Relaxed point defects in Ba2ScCuO4 (P4/mmm)

Each is one defect in a periodic cell, named by the atoms that it adds and removes. Nearby atoms may have rearranged, and its site needn't be the most stable one. Unless it was free, the lattice is the bulk crystal's, which may come from another functional.

O in place of one Cu atom (Ba16Cu7O33Sc8, charge -1), loosely relaxed in r2SCAN:
64
Lattice="0 8.264 -7.957 8.264 0 -7.957 -8.264 0 -7.957" pbc="T T T"
O -1.044 8.232 -20.692
O 0.031 4.169 -18.114
O -4.128 8.259 -18.098
O 4.132 8.255 -18.101
Ba -1.941 6.306 -17.842
Ba 2.006 6.274 -17.772
O -0.005 2.071 -15.956
O -2.063 4.17 -15.966
Sc -0.001 4.132 -15.917
O 2.07 4.114 -15.914
O -4.148 6.199 -15.917
O 4.137 6.19 -15.925
Sc -4.133 8.258 -15.917
O -2.077 8.26 -15.89
Sc 0.021 8.258 -15.894
Sc 4.137 8.259 -15.883
O 6.205 8.252 -15.878
O 0.015 6.18 -15.839
Ba -2.066 6.196 -14.073
Ba 2.079 6.184 -14.059
Ba -2.035 2.022 -14.02
Ba 2.073 2.059 -14.034
Ba -6.21 6.206 -14.044
Ba 6.196 6.19 -14.016
O 0.108 0.046 -13.713
O -4.127 4.149 -13.723
O -0.005 4.081 -13.724
O 4.14 4.114 -13.724
O -4.134 8.26 -13.715
O 4.058 8.257 -13.717
Cu -8.251 4.137 -11.94
Cu -4.127 4.129 -11.936
Cu 0.014 4.113 -11.94
Cu 4.134 4.117 -11.935
Cu -4.122 8.258 -11.932
Cu -0.007 8.25 -11.896
Cu 4.088 8.257 -11.933
O -4.143 4.116 -10.154
O 0.029 4.094 -10.156
O 4.125 4.121 -10.153
O 0.008 8.236 -10.117
O 0.089 0 -9.939
Ba -1.946 1.945 -9.891
Ba 2.022 1.99 -9.826
Ba -6.185 2.077 -9.816
Ba 6.175 2.08 -9.806
Ba -2.083 6.172 -9.807
Ba 2.091 6.163 -9.797
O -4.144 2.055 -7.964
O 4.142 2.064 -7.963
Sc -4.122 4.12 -7.986
O -2.061 4.088 -8.014
Sc -0.002 4.125 -7.954
O 2.068 4.127 -7.954
Sc 4.141 4.134 -7.97
O -0.001 6.189 -7.971
Sc -0.006 8.26 -8.013
O -6.212 0.003 -7.893
O 2.095 0.003 -7.88
O 0.015 2.076 -7.894
Ba -2.064 2.061 -6.113
Ba 2.079 2.066 -6.083
O -0.005 4.16 -5.767
O -0.014 0.002 -5.706

O in place of one Sc atom (Ba16Cu8O33Sc7, charge -1), loosely relaxed in r2SCAN:
64
Lattice="0 8.264 -7.957 8.264 0 -7.957 -8.264 0 -7.957" pbc="T T T"
Cu -0.02 8.241 -19.698
O 0.012 4.068 -18.086
O -0.047 8.218 -17.95
Ba -2.105 6.156 -17.795
Ba 2.097 6.192 -17.783
O 0.228 1.932 -15.916
O -2.037 4.03 -15.913
O 2.062 4.118 -15.916
Sc 0.019 4.166 -15.917
O -0.04 6.132 -15.916
O -4.23 6.223 -15.917
O 4.112 6.193 -15.917
O -2.133 8.219 -15.919
Sc -0.022 8.242 -15.917
O 2.036 8.225 -15.916
Ba -1.978 1.906 -14.079
Ba 2.098 6.191 -14.051
Ba -6.351 6.277 -14.074
Ba 6.366 6.362 -14.14
Ba 2.083 2.083 -13.957
Ba -2.104 6.155 -14.037
O -0.055 8.224 -13.885
O -4.113 4.148 -13.725
O 0.008 4.071 -13.75
O 4.1 4.108 -13.721
O 0.012 0.001 -13.458
Cu -0.02 8.239 -12.137
Cu -0.001 4.102 -11.957
Cu -4.16 8.258 -11.957
Cu -4.12 4.141 -11.939
Cu 4.146 4.139 -11.932
Cu 4.107 8.259 -11.924
O 0.019 8.26 -10.42
O 4.099 0.002 -10.174
O -4.158 4.101 -10.151
O 0.013 4.094 -10.174
O -4.19 0.003 -10.131
O 4.162 4.136 -10.146
Ba -6.18 2.084 -9.919
Ba 6.286 1.91 -9.796
Ba -2.068 2.092 -9.827
Ba 2.065 2.066 -9.81
Ba 1.912 6.279 -9.801
Ba -1.899 6.364 -9.736
Sc -4.095 0.015 -7.96
Sc 4.107 0.002 -7.961
O 6.1 0.061 -7.961
O -6.328 0.223 -7.96
O -7.783 0.478 -7.959
O -0.039 2.036 -7.961
O -4.142 2.06 -7.958
O 4.072 2.066 -7.959
Sc -4.117 4.145 -7.959
O -2.068 4.111 -7.959
Sc 0.005 4.106 -7.962
O 2.07 4.069 -7.959
Sc 4.118 4.114 -7.957
O 0.066 6.098 -7.961
Ba -2.065 2.088 -6.093
Ba 2.067 2.066 -6.11
O -4.195 0.009 -5.792
O 4.097 0.008 -5.75
O 0.004 4.098 -5.748
Cu -0.002 4.104 -3.965

O in place of one Sc atom (Ba16Cu8O33Sc7, charge -3), loosely relaxed in r2SCAN:
64
Lattice="0 8.264 -7.957 8.264 0 -7.957 -8.264 0 -7.957" pbc="T T T"
O 0.053 8.162 -21.447
Cu 0.014 8.228 -19.729
O -0.022 4.212 -18.115
O -4.044 8.231 -18.117
O 4.053 8.257 -18.12
Ba -2.088 6.168 -17.795
Ba 2.088 6.165 -17.792
O 0.515 2.283 -15.955
O -0.518 1.243 -15.896
O -2.031 4.003 -15.916
Sc 4.122 4.125 -15.912
Sc -0.002 4.227 -15.919
O 2.073 4.228 -15.922
O -4.021 6.155 -15.917
O -0.056 6.214 -15.906
O 4.063 6.159 -15.916
O 5.996 8.102 -15.904
O -6.055 8.214 -15.924
Sc -4.093 8.238 -15.915
O 2.026 8.22 -15.92
Sc 4.067 8.228 -15.917
Ba -6.335 6.317 -14.151
Ba -2.017 1.879 -14.057
Ba 2.042 1.879 -14.053
Ba 6.351 6.319 -14.138
Ba -2.088 6.163 -14.039
Ba 2.088 6.162 -14.043
O -4.105 4.11 -13.726
O 4.102 4.087 -13.718
O -0.022 4.168 -13.726
O -4.057 8.238 -13.716
O 4.036 8.26 -13.709
Cu 0.015 8.231 -12.099
Cu -4.125 4.114 -11.941
Cu 0 4.104 -11.945
Cu 4.135 4.108 -11.933
Cu -4.127 8.232 -11.937
Cu 4.136 8.226 -11.937
O 0.046 8.177 -10.38
O -4.148 4.084 -10.156
O 0.019 4.052 -10.164
O 4.166 4.1 -10.148
O -0.033 0.034 -10.023
Ba -6.181 1.894 -9.854
Ba 6.277 1.873 -9.802
Ba -2.066 2.079 -9.815
Ba 2.072 2.075 -9.818
Ba -1.92 6.322 -9.73
Ba 1.922 6.325 -9.727
O -2.055 0.026 -7.954
Sc -0.012 0.005 -7.957
O 4.091 2.037 -7.956
O -4.127 2.056 -7.964
O 0.023 2.058 -7.962
O -2.07 4.091 -7.957
Sc 0.006 4.104 -7.962
O 2.089 4.098 -7.963
Sc 4.149 4.098 -7.964
O 0.007 6.074 -7.962
Ba -2.071 2.078 -6.101
Ba 2.069 2.075 -6.104
O -0.024 0.042 -5.89
O 0.012 4.048 -5.76
Cu 0 4.117 -3.978

O in place of one Sc atom (Ba16Cu8O33Sc7, charge -2, atomic moments summing to 0.9 μB), relaxed in r2SCAN:
64
Lattice="0 8.264 -7.957 8.264 0 -7.957 -8.264 0 -7.957" pbc="T T T"
O 0.184 8.008 -21.386
Cu 0.029 8.196 -19.689
O -0.001 4.197 -18.107
O -3.982 8.254 -18.127
Ba 2.102 6.145 -17.796
Ba -2.072 6.166 -17.806
O 0.208 2.115 -16.285
O 2.045 8.205 -15.976
O -2.048 3.987 -15.886
O 2.064 4.122 -15.934
Sc 4.145 4.123 -15.886
Sc -0.003 4.197 -15.91
O -4.024 6.168 -15.947
O -0.037 6.176 -15.902
O 4.113 6.186 -15.909
Sc -4.077 8.245 -15.93
Sc 4.065 8.248 -15.917
Sc -0.004 8.259 -15.898
O -0.313 1.191 -15.405
Ba -6.274 6.274 -14.159
Ba 1.995 1.842 -14.136
Ba 6.411 6.356 -14.13
Ba -2.26 2.037 -13.965
Ba -2.103 6.179 -14.049
Ba 2.104 6.153 -14.036
O -0.008 4 -13.776
O 0.098 8.231 -13.842
O -4.134 4.144 -13.727
O 4.097 4.095 -13.726
O -4.111 8.238 -13.721
O 4.009 8.259 -13.716
Cu -0.002 8.24 -12.092
Cu -0.004 4.047 -11.986
Cu -8.25 4.128 -11.934
Cu 4.148 4.088 -11.944
Cu -4.144 4.155 -11.937
Cu -4.129 8.246 -11.939
Cu 4.145 8.228 -11.944
O -0.075 8.253 -10.367
O 4.113 0.002 -10.155
O 4.213 4.048 -10.161
O -4.147 4.129 -10.154
O -0.013 4.071 -10.2
O -0.11 0.043 -9.992
Ba -6.077 1.943 -9.898
Ba 6.25 1.92 -9.79
Ba -2.039 2.085 -9.808
Ba 2.064 2.075 -9.83
Ba -1.941 6.326 -9.739
Ba 1.857 6.39 -9.745
O -6.045 0.006 -8.032
O -4.078 2.059 -7.979
O -2.061 4.097 -7.95
Sc 0.001 4.112 -7.975
O 2.074 4.122 -8.014
Sc 4.122 4.122 -8.024
O -0.007 6.088 -7.982
O -2.04 -0.001 -7.874
O 6.057 0.03 -7.92
O 0.026 2.053 -7.94
O 4.041 2.057 -7.926
Ba -2.075 2.095 -6.092
Ba 2.029 2.088 -6.11
O 0.025 4.081 -5.764

Ba in place of one O atom (Ba17Cu8O31Sc8, charge +2), relaxed in r2SCAN:
64
Lattice="0 8.264 -7.957 8.264 0 -7.957 -8.264 0 -7.957" pbc="T T T"
Ba -0.474 8.252 -20.29
O -0.062 4.167 -18.135
O -4.274 8.262 -18.066
O 4.534 8.256 -17.978
Ba 2.043 6.259 -17.806
Ba -2.193 6.21 -17.721
O -2.136 4.171 -15.96
Sc -0.058 4.168 -15.982
O 2.006 4.188 -16.02
O 4.137 6.196 -15.957
O -0.059 2.063 -15.883
O -4.229 6.193 -15.943
O -0.064 6.206 -15.909
O -2.161 8.263 -15.867
Sc 4.188 8.263 -15.872
O 6.281 8.261 -15.458
Ba 2.062 2.344 -14.153
Ba -6.199 5.922 -14.16
Ba -2.264 2.305 -14.13
Ba 5.991 5.96 -14.125
Ba -2.098 6.211 -14.05
Ba 2.001 6.254 -14.089
O -4.219 4.111 -13.785
O 4.039 4.157 -13.788
O -0.065 4.13 -13.747
O 3.986 8.261 -13.69
Cu 2.416 0.003 -12.541
Cu -4.198 4.119 -11.991
Cu -0.07 4.059 -11.962
Cu 4.062 4.147 -11.992
Cu 8.185 4.206 -11.962
Cu 4.065 8.262 -11.906
Cu -3.696 8.262 -11.808
O -4.18 4.123 -10.207
O -0.055 4.085 -10.179
O 4.084 4.139 -10.207
O -0.058 8.262 -10.177
O -0.21 0.005 -10.079
Ba -6.235 2.09 -9.882
Ba 6.173 2.154 -9.878
Ba -2.082 6.114 -9.875
Ba 2.03 6.172 -9.883
Ba 2.039 2.008 -9.849
Ba -2.192 2.054 -9.766
Sc -4.205 4.14 -8.076
O 2.007 4.073 -8.052
Sc 4.06 4.123 -8.071
Sc -0.068 0.001 -7.968
O 2.069 0.001 -8.028
O -4.228 2.07 -7.987
O 4.142 2.067 -7.997
O -2.136 4.097 -8.011
Sc -0.06 4.096 -8.021
Sc -4.231 0.001 -7.904
O -0.065 2.059 -7.948
O -0.053 6.201 -7.928
O -6.315 0.003 -7.743
Ba 2.006 2.009 -6.131
Ba -2.098 2.052 -6.095
O -0.02 0.002 -5.778
O -0.08 4.142 -5.79
O -4.026 0 -5.65
Cu -0.063 0 -4.007
Sc -0.048 0.001 -0.218

Ba in place of one O atom (Ba17Cu8O31Sc8, charge +4), loosely relaxed in r2SCAN:
64
Lattice="0 8.264 -7.957 8.264 0 -7.957 -8.264 0 -7.957" pbc="T T T"
O 0.292 8.259 -18.522
O 4.007 8.26 -18.281
O -4.133 8.259 -18.212
O -0.058 3.803 -18.014
Ba 1.878 5.71 -17.755
Ba -2.06 6.089 -17.788
O -0.031 6.103 -15.96
O -4.073 6.207 -15.997
O 3.975 6.164 -16.007
Sc -4.078 8.263 -16.03
O 1.994 3.928 -15.901
O -2.119 4.024 -15.938
Sc 0.011 8.262 -15.94
Sc -0.079 3.949 -15.744
O -0.082 1.818 -15.243
Ba 2.328 2.106 -14.079
Ba -2.468 2.207 -14.105
Ba -5.931 6.15 -14.083
Ba 5.801 6.05 -14.116
Ba -2.039 6.222 -14.104
Ba 1.964 6.182 -14.09
O 4.071 4.093 -13.786
O -4.187 4.177 -13.786
O 4.048 8.259 -13.816
O -0.087 4.217 -13.637
Ba -0.243 0.009 -12.853
Cu -4.182 4.119 -11.99
Cu 4.08 4.145 -11.99
Cu 4.167 8.259 -12.03
Cu 8.173 3.981 -11.859
Cu -0.087 4.285 -11.86
Cu 2.153 0.002 -10.664
O -4.183 4.057 -10.204
O 4.082 4.2 -10.203
O -0.059 4.457 -10.056
Ba -6.148 1.982 -9.928
Ba 6.031 2.085 -9.932
Ba -2.232 6.186 -9.935
Ba 2.115 6.282 -9.925
Ba -2.059 2.175 -9.83
Ba 1.877 2.549 -9.807
O -2.008 0.001 -8.214
O 2.003 0.001 -8.185
O 6.108 0 -8.071
O -6.229 0.001 -7.999
Sc 4.011 0 -8.035
O -4.071 2.055 -8.044
O 3.977 2.1 -8.045
O -0.032 2.161 -8.005
Sc -4.179 4.088 -8.049
O -2.12 4.241 -7.991
Sc 4.085 4.175 -8.049
O 1.993 4.332 -7.944
Sc -0.079 4.315 -7.785
O -0.079 6.447 -7.291
Ba -2.039 2.044 -6.141
Ba 1.966 2.084 -6.137
O -3.998 0.004 -5.93
O -0.007 0.003 -5.872
O -0.094 4.052 -5.679
Cu -4.111 0.002 -4.158
Cu -0.032 0 -4.075
O -0.036 -0.001 -2.281
Sc -0.075 0.002 -0.262

Ba in place of one O atom (Ba17Cu8O31Sc8, charge -2), loosely relaxed in r2SCAN:
64
Lattice="0 8.264 -7.957 8.264 0 -7.957 -8.264 0 -7.957" pbc="T T T"
Ba -0.722 8.192 -20.217
Cu 2.098 8.228 -20.109
O -0.013 4.069 -18.099
O -4.249 8.25 -18.085
Ba 1.987 6.212 -17.797
Ba -2.134 6.178 -17.709
O -2.124 4.148 -15.98
O 2.014 4.152 -15.987
O 4.095 6.196 -15.991
Sc -0.04 4.139 -15.944
O -4.205 6.192 -15.948
O -0.038 6.194 -15.892
O -0.032 2.042 -15.849
Ba 6.013 5.973 -14.156
Ba 2.107 2.247 -14.095
Ba -2.226 2.283 -14.15
Ba -6.158 6.038 -14.137
Ba -2.094 6.222 -14.062
Ba 2.012 6.228 -14.081
O -4.186 4.118 -13.803
O 4.052 4.141 -13.806
O -0.049 4.195 -13.771
O 4.008 8.245 -13.738
Cu -4.179 4.133 -11.992
Cu -0.079 4.094 -11.96
Cu 4.091 4.167 -11.989
Cu 8.215 4.172 -11.964
Cu -3.873 8.247 -11.924
O -4.184 4.12 -10.187
O 4.056 4.142 -10.18
O 4.469 0.007 -10.096
O -0.045 4.182 -10.148
O -0.18 0.006 -10
Ba -6.222 2.097 -9.889
Ba 1.975 2.057 -9.874
Ba 6.149 2.135 -9.885
Ba -2.118 6.146 -9.885
Ba 2.041 6.168 -9.874
Ba -2.133 2.078 -9.782
Sc -4.206 4.13 -8.064
Sc 4.061 4.124 -8.051
Sc -0.049 0.003 -7.969
O 2.064 0.008 -8.027
Sc 4.146 0.004 -7.972
O -4.208 2.072 -8.01
O -0.03 2.073 -7.951
O 4.094 2.068 -8.02
O -2.126 4.103 -8.009
Sc -0.042 4.123 -7.971
O 2.014 4.108 -8.04
Sc -4.183 0.005 -7.912
O -2.124 0.009 -7.939
O -0.046 6.229 -7.887
O -6.285 0.003 -7.814
O 6.252 0.002 -7.637
Ba 2.017 2.042 -6.113
Ba -2.084 2.057 -6.098
O -3.921 0.012 -5.797
O 0.017 0.011 -5.78
O -0.019 4.07 -5.828
Cu -0.035 0.012 -4.003
Cu 4.068 0.004 -3.979
O -0.055 0.001 -2.209
Sc -0.036 0.008 -0.216

Ba in place of one O atom (Ba17Cu8O31Sc8, charge +3, atomic moments summing to 0.5 μB), relaxed in r2SCAN:
64
Lattice="0 8.264 -7.957 8.264 0 -7.957 -8.264 0 -7.957" pbc="T T T"
Ba -0.182 8.263 -20.611
O 0.264 8.255 -18.308
O 4.036 8.255 -18.254
O -4.204 8.262 -18.191
O -0.064 3.842 -18.045
Ba 1.909 5.717 -17.774
Ba -2.098 6.109 -17.801
O -2.032 8.263 -16.152
O -2.118 4.048 -15.954
O -0.034 6.114 -15.975
O -4.093 6.204 -15.991
O 3.997 6.168 -16.019
Sc 0.009 8.262 -16.029
Sc 4.017 8.263 -15.998
O 2.001 3.963 -15.916
Sc -0.076 3.975 -15.779
O -0.077 1.876 -15.376
Ba 2.296 2.109 -14.089
Ba -2.42 2.164 -14.122
Ba 5.846 6.099 -14.118
Ba -5.965 6.153 -14.092
Ba -2.039 6.243 -14.107
Ba 1.969 6.22 -14.103
O 4.086 4.111 -13.79
O -4.176 4.155 -13.788
O 4.028 8.262 -13.826
O -0.087 4.205 -13.662
Cu -4.103 8.26 -12.099
Cu -4.172 4.108 -11.995
Cu 4.091 4.154 -11.996
Cu 8.166 4.013 -11.885
Cu -0.093 4.253 -11.886
Cu 2.164 0.003 -10.68
O -4.18 4.055 -10.207
O 4.088 4.2 -10.206
O -0.034 8.263 -10.225
O -0.061 4.426 -10.088
Ba -6.161 1.978 -9.907
Ba 6.045 2.075 -9.917
Ba -2.216 6.195 -9.917
Ba 2.102 6.282 -9.906
Ba -2.096 2.159 -9.839
Ba 1.901 2.552 -9.819
Sc -4.098 0 -8.069
O 2.011 0.001 -8.071
O 3.997 2.096 -8.059
O -6.236 -0.001 -7.97
O 6.119 0.001 -8.036
O -4.09 2.059 -8.038
O -0.038 2.151 -8.02
Sc -4.173 4.098 -8.027
O -2.119 4.221 -8.006
Sc 4.091 4.165 -8.025
O 2.001 4.299 -7.951
Sc -0.078 4.29 -7.819
O -0.075 6.39 -7.419
Ba -2.039 2.017 -6.149
Ba 1.969 2.045 -6.148
O -3.986 0.003 -5.922
O -0.035 0.002 -5.859
O -0.1 4.062 -5.705
Cu -0.042 0 -4.066
Cu 4.136 0 -4.067
Sc -0.072 0.001 -0.246

Ba in place of one O atom (Ba17Cu8O31Sc8, charge +1, atomic moments summing to 0.4 μB), loosely relaxed in r2SCAN:
64
Lattice="0 8.264 -7.957 8.264 0 -7.957 -8.264 0 -7.957" pbc="T T T"
O -0.041 4.093 -18.121
O -4.259 8.258 -18.085
O 4.511 8.256 -18.024
Ba 1.987 6.245 -17.821
Ba -2.155 6.203 -17.735
O -2.135 4.164 -15.968
Sc -0.053 4.154 -15.962
O 2.006 4.168 -16.004
O 4.111 6.196 -15.979
O -4.227 6.194 -15.939
O -0.055 6.198 -15.925
Sc 4.17 8.262 -15.903
O -0.061 2.05 -15.838
O 6.261 8.262 -15.527
Ba -2.259 2.305 -14.133
Ba 2.062 2.31 -14.122
Ba -6.204 5.958 -14.126
Ba 6.003 5.958 -14.132
Ba -2.085 6.209 -14.062
Ba 2.003 6.242 -14.087
O -4.217 4.119 -13.785
O 4.046 4.148 -13.786
O -0.048 4.189 -13.762
O -3.968 8.257 -13.659
Cu 2.343 0.007 -12.38
Ba -0.551 0.006 -12.315
Cu -4.198 4.124 -11.992
Cu -0.06 4.104 -11.963
Cu 4.062 4.143 -11.992
Cu 8.207 4.157 -11.964
Cu -3.714 8.254 -11.859
Cu 4.056 8.262 -11.924
O -4.182 4.118 -10.207
O 4.076 4.144 -10.207
O -0.045 4.152 -10.164
O -0.198 0.002 -10.041
Ba 1.992 2.024 -9.86
Ba -6.238 2.092 -9.873
Ba 6.17 2.145 -9.879
Ba -2.085 6.121 -9.87
Ba 2.028 6.171 -9.871
Ba -2.156 2.063 -9.786
Sc -4.209 4.138 -8.072
Sc 4.055 4.128 -8.066
Sc -0.064 0.001 -7.972
O 2.064 0 -8.032
O -4.224 2.07 -7.987
O -0.055 2.065 -7.967
O 4.115 2.068 -8.016
O -2.135 4.099 -8.013
Sc -0.056 4.108 -7.998
O 2.007 4.093 -8.042
Sc -4.212 0 -7.894
O -2.147 0.002 -7.926
O -0.056 6.214 -7.89
O -6.307 0.003 -7.752
Ba 2.003 2.024 -6.127
Ba -2.086 2.054 -6.102
O -0.015 0.001 -5.774
O -0.055 4.077 -5.808
O 4.003 -0.001 -5.75
Cu -0.05 0.002 -4
O -0.051 0.003 -2.211
Sc -0.047 0.002 -0.209

Ba in place of one Cu atom (Ba17Cu7O32Sc8, charge +1), loosely relaxed in r2SCAN:
64
Lattice="0 8.264 -7.957 8.264 0 -7.957 -8.264 0 -7.957" pbc="T T T"
O 0.081 7.97 -21.805
O 0.01 4.115 -18.101
O 4.096 8.26 -18.107
O 0.082 7.965 -17.98
Ba 2.059 6.162 -17.756
Ba -2.043 6.163 -17.745
O -0.001 2.043 -15.894
O -2.078 4.127 -15.942
Sc 0.001 4.109 -15.9
O 2.065 4.122 -15.91
Sc 4.117 4.167 -15.875
O -4.132 6.199 -15.921
O 4.131 6.199 -15.906
Sc -4.129 8.241 -15.911
Sc 0.005 8.23 -15.887
Sc 4.135 8.242 -15.916
O -2.071 8.263 -15.872
O -0.007 6.153 -15.78
O 2.082 8.262 -15.835
Ba 2.175 2.093 -14.163
Ba -2.229 2.164 -14.212
Ba -6.203 6.162 -14.071
Ba 6.222 6.163 -14.082
Ba -2.073 6.2 -14.028
Ba 2.06 6.21 -14.024
O -0.016 4.016 -13.709
O -4.127 4.117 -13.729
O 4.112 4.131 -13.721
Cu -3.993 0.036 -11.935
Cu 4.062 0.009 -11.936
Ba -0.188 0.942 -11.936
Cu -4.122 4.113 -11.935
Cu -0.003 4.105 -11.935
Cu 4.117 4.125 -11.936
Cu -0.002 8.262 -11.936
O -4.048 0.017 -10.155
O -0.007 4.013 -10.161
O 4.121 4.122 -10.15
O -4.122 4.114 -10.142
Ba 6.234 2.039 -9.862
Ba -6.224 2.056 -9.852
Ba -2.072 6.2 -9.841
Ba 2.06 6.209 -9.846
Ba 2.178 2.093 -9.707
Ba -2.229 2.164 -9.661
O -0.007 6.153 -8.089
O -6.181 -0.001 -8.037
O 6.193 0 -7.998
O -0.001 2.042 -7.979
O 4.119 2.075 -7.981
Sc 0.002 4.109 -7.97
O 2.065 4.121 -7.96
Sc 4.117 4.167 -7.996
Sc 0.005 8.23 -7.984
O -4.145 2.075 -7.933
O -2.078 4.126 -7.929
Ba -2.031 2.039 -6.052
Ba 2.039 2.057 -6.064
O -4.176 0.004 -5.764
O 4.212 0.025 -5.759
O 0.003 4.119 -5.769
O -0.008 0.017 -5.749
Cu 0.005 4.116 -3.978
O -0.001 0.01 -2.208

Ba in place of one Sc atom (Ba17Cu8O32Sc7, charge -1), relaxed in r2SCAN:
64
Lattice="0 8.264 -7.957 8.264 0 -7.957 -8.264 0 -7.957" pbc="T T T"
Ba 0.009 8.241 -22.858
O 0.001 6.598 -20.691
Cu 0 7.938 -19.583
O -0.004 4.111 -18.134
Ba -2.093 6.198 -17.853
Ba 2.102 6.195 -17.862
O 0.006 6.272 -16.125
Sc 0.002 4.21 -15.988
O -4.105 6.214 -15.957
O 4.103 6.214 -15.969
O -2.075 4.198 -15.926
O 2.078 4.192 -15.939
O -0.004 2.232 -15.845
Ba -2.251 2.296 -14.075
Ba 2.257 2.303 -14.075
Ba -2.033 6.27 -14.118
Ba 2.038 6.269 -14.118
Ba -6.04 5.971 -14.018
Ba 6.038 5.98 -14.013
O 0.003 8.226 -13.875
O 0.007 4.323 -13.753
O -4.098 4.135 -13.736
O 4.098 4.141 -13.735
Cu 0.007 4.213 -11.971
Cu -4.114 4.151 -11.949
Cu 4.119 4.151 -11.948
O -4.107 0.026 -10.185
O 4.124 0.034 -10.185
O 0.009 4.117 -10.191
O -4.164 4.177 -10.184
O 4.169 4.179 -10.182
O -0.005 0.54 -10.115
Ba -2.075 2.128 -9.877
Ba 2.076 2.123 -9.869
Ba -6.328 1.981 -9.798
Ba 6.337 1.977 -9.802
Ba -1.941 6.34 -9.789
Ba 1.946 6.344 -9.781
Sc -4.129 4.165 -8.11
Sc 4.134 4.164 -8.11
O -6.094 0.048 -7.989
Sc -4.11 0.024 -7.987
O -2.056 0.024 -8.026
O 2.06 0.027 -8.033
Sc 4.114 0.022 -7.992
O 6.1 0.034 -7.978
Sc 0.001 0.064 -8.048
O -4.128 2.112 -7.966
O 4.142 2.109 -7.966
O -2.082 4.135 -7.988
Sc 0.003 4.109 -7.964
O 2.089 4.124 -7.984
O 0.007 6.101 -8.011
O -0.004 2.088 -7.936
Ba 2.026 2.046 -6.133
Ba -2.023 2.05 -6.128
O -4.089 0.027 -5.79
O 4.08 0.018 -5.79
O 0.007 3.919 -5.82
Cu 0.001 0.002 -4.141
Cu -4.117 0.031 -4.008
Cu 4.122 0.03 -4.007
Cu 0.001 4.064 -4.024
O 0 0.04 -2.391

Cu in place of one O atom (Ba16Cu9O31Sc8, charge +1), loosely relaxed in r2SCAN:
64
Lattice="0 8.264 -7.957 8.264 0 -7.957 -8.264 0 -7.957" pbc="T T T"
Cu -0.013 7.485 -21.797
O 0.003 4.142 -18.095
Ba -2.036 6.242 -17.777
Ba 2.044 6.241 -17.8
O 0.007 2.045 -15.909
O -2.054 4.115 -15.941
Sc 0.002 4.134 -15.943
O 2.055 4.121 -15.946
O -4.084 6.198 -15.931
O 0.006 6.215 -15.921
O 4.082 6.2 -15.93
Ba -2.071 2.077 -14.062
Ba 2.078 2.075 -14.051
Ba -2.021 6.208 -14.083
Ba 2.03 6.206 -14.066
Ba -5.887 6.086 -13.998
Ba 5.874 6.06 -13.998
O -4.055 4.086 -13.726
O 0 4.138 -13.697
O 4.039 4.083 -13.731
O 4.111 8.261 -13.729
Cu 0.001 8.235 -12.003
Cu -4.142 0.021 -11.938
Cu -4.08 4.101 -11.938
Cu 4.078 4.094 -11.94
Cu 0.001 4.219 -11.898
Cu -0.011 0.05 -11.823
O -4.129 0.016 -10.153
O 4.141 0.011 -10.152
O -4.133 4.137 -10.156
O 4.144 4.132 -10.16
O 0.007 8.15 -10.237
O 0 4.331 -10.096
O 0.004 0.126 -10.036
Ba -6.145 2.113 -9.876
Ba 6.148 2.112 -9.877
Ba -2.024 2.115 -9.809
Ba 2.026 2.109 -9.792
Ba -2.137 6.179 -9.811
Ba 2.137 6.18 -9.837
O -6.212 0.008 -7.97
Sc -4.124 0.017 -7.978
O -2.066 0.036 -7.962
O 2.073 0.03 -7.959
Sc 4.134 0.011 -7.967
O 6.225 0.019 -7.963
O -4.137 2.076 -7.99
O 4.141 2.076 -7.987
Sc -4.163 4.124 -8.002
Sc 4.164 4.121 -7.998
Sc 0.003 0.056 -7.946
O 0 2.149 -7.942
O -2.079 4.185 -7.938
O 2.08 4.196 -7.94
Sc -0.002 4.21 -7.843
O 0.001 6.346 -7.532
Ba -2.071 2.049 -6.096
Ba 2.076 2.058 -6.101
O -4.116 0.006 -5.773
O -0.004 0.029 -5.809
O -0.011 4.02 -5.739
Cu -4.116 0.019 -3.981
Cu -0.001 4.117 -3.968
Sc 0.007 0.052 -0.31

Cu in place of one O atom (Ba16Cu9O31Sc8, charge +3), relaxed in r2SCAN:
64
Lattice="0 8.264 -7.957 8.264 0 -7.957 -8.264 0 -7.957" pbc="T T T"
Cu -4.073 8.181 -19.852
Cu 4.085 8.18 -19.847
O 0.019 3.963 -18.094
O -4.003 8.183 -18.059
O 0.003 8.228 -18.113
O 4.031 8.174 -18.055
Ba -2.094 6.201 -17.751
Ba 2.096 6.203 -17.756
O -2.036 3.906 -15.922
O 2.04 3.905 -15.915
Sc 0.003 4.186 -15.855
O 0.004 6.123 -15.903
Sc 0.002 8.24 -15.874
Sc 8.263 8.215 -15.865
Sc -4.168 4.141 -15.818
Sc 4.166 4.141 -15.819
O -4.122 6.192 -15.844
O 4.127 6.192 -15.839
Sc -4.084 8.244 -15.811
O -2.039 8.199 -15.846
O 2.043 8.201 -15.849
Sc 4.091 8.243 -15.814
Ba -6.192 6.202 -13.991
Ba -2.066 6.195 -13.98
Ba 2.071 6.196 -13.978
Ba 6.194 6.199 -13.991
Ba -2.198 2.065 -13.922
Ba 2.201 2.055 -13.919
O -0.005 0.191 -13.767
O 0 3.931 -13.764
O -4.146 4.151 -13.676
O 4.143 4.151 -13.678
O -4.116 8.236 -13.672
O 0.004 8.172 -13.687
O 4.116 8.237 -13.675
Cu -0.001 0.06 -11.955
Cu 0.004 4.056 -11.955
Cu -4.088 4.198 -11.893
Cu 4.082 4.195 -11.896
O 0.006 4.153 -10.159
O -4.033 4.2 -10.101
O 4.016 4.193 -10.104
Ba -5.592 2.038 -9.896
Ba 5.598 2.054 -9.896
Ba -1.951 2.059 -9.777
Ba 1.958 2.062 -9.784
Ba -2.11 6.179 -9.798
Ba 2.112 6.183 -9.796
O -6.217 0.199 -7.962
O 6.219 0.204 -7.955
O -0.003 6.279 -7.988
O -3.975 2.059 -7.897
O 0.004 2.066 -7.911
O 3.976 2.062 -7.898
O -2.045 4.19 -7.903
Sc 0 4.158 -7.93
O 2.046 4.198 -7.899
Ba -2.021 2.07 -6.037
Ba 2.025 2.068 -6.037
O -0.005 4.239 -5.757
Cu 0 0.095 -3.962
Cu 0.003 4.107 -3.986
Cu 0.004 2.136 -2.394
O -0.006 0.306 -2.161
